Relaxed point defects in ScNbO4 (P2/c)

Each is one defect in a periodic cell, named by the atoms that it adds and removes. Nearby atoms may have rearranged, and its site needn't be the most stable one. Unless it was free, the lattice is the bulk crystal's, which may come from another functional.

One interstitial As atom (AsNb12O48Sc12, net moment 1 μB), relaxed in r2SCAN with the lattice free:
73
Lattice="-4.907 -5.7185 5.1393 -4.9176 5.7185 5.1292 5.0645 0.013 -20.6166" pbc="T T T"
O 3.9 -0.677 -18.611
Nb 2.6 1.785 -16.832
O 1.52 2.275 -15.249
O 1.273 -0.654 -15.026
Sc 0.142 -4.691 -14.174
Sc 0.139 1.064 -14.246
O -1.004 -0.641 -13.388
O -1.223 -3.457 -13.28
O -1.154 2.306 -13.172
O 1.493 -2.249 -12.576
O 1.268 0.644 -12.478
Sc 0.13 -1.02 -11.632
Nb -2.239 1.855 -11.583
O -1.056 -5.078 -10.907
O -0.998 0.676 -10.795
O -1.25 -2.239 -10.707
O -1.29 3.486 -10.661
O -3.361 2.237 -9.983
O 1.247 -0.651 -9.865
O -3.482 -0.61 -9.792
Nb -2.25 -1.83 -9.071
Nb -2.442 3.882 -9.083
Sc 0.083 1.012 -9.023
O -1.282 -3.547 -8.187
O -1.025 -0.678 -8.227
O -1.273 2.24 -8.042
O -3.413 -2.307 -7.552
O -3.629 0.664 -7.304
O 1.199 0.66 -7.266
Nb -2.344 -3.926 -6.623
Sc -4.856 -1.108 -6.636
Nb -2.36 1.756 -6.459
Sc 0.076 -0.975 -6.414
O -1.439 -2.202 -5.726
O -1.088 0.66 -5.584
O -1.398 3.434 -5.5
O -3.502 -3.431 -4.968
O -3.747 -0.712 -4.96
O -3.46 2.223 -4.874
As -2.596 -1.927 -4.337
Sc -4.793 0.909 -4.028
Nb -2.446 3.895 -3.888
Sc 0.06 1.011 -3.778
O -6.046 -0.676 -3.185
O -1.358 2.282 -2.931
O -0.954 -0.511 -2.737
O -3.746 0.587 -2.259
O -3.535 3.506 -2.318
O -3.549 -2.272 -1.868
Nb -2.384 -3.933 -1.375
Sc -5.145 -1.063 -1.4
Nb -2.341 -0.686 -1.382
Nb -2.446 1.937 -1.323
O -6.052 0.689 -0.559
O -1.112 0.663 -0.4
O -3.702 -0.63 0.287
O -3.537 2.289 0.268
O -3.35 -3.533 0.471
O -3.731 5.044 0.479
Sc -4.854 0.991 1.196
Nb -2.46 -1.937 1.311
O -6.02 -0.712 2.003
O -6.232 2.043 2.268
O -3.448 3.423 2.818
O -3.516 -2.237 2.953
O -3.738 0.641 2.97
Sc -4.912 -0.99 3.792
Sc -4.528 4.659 3.904
O -6.055 0.65 4.687
O -6.164 3.504 4.69
O -6.246 -2.219 4.798
Nb -7.3 -1.787 6.37
O -8.529 0.68 8.209
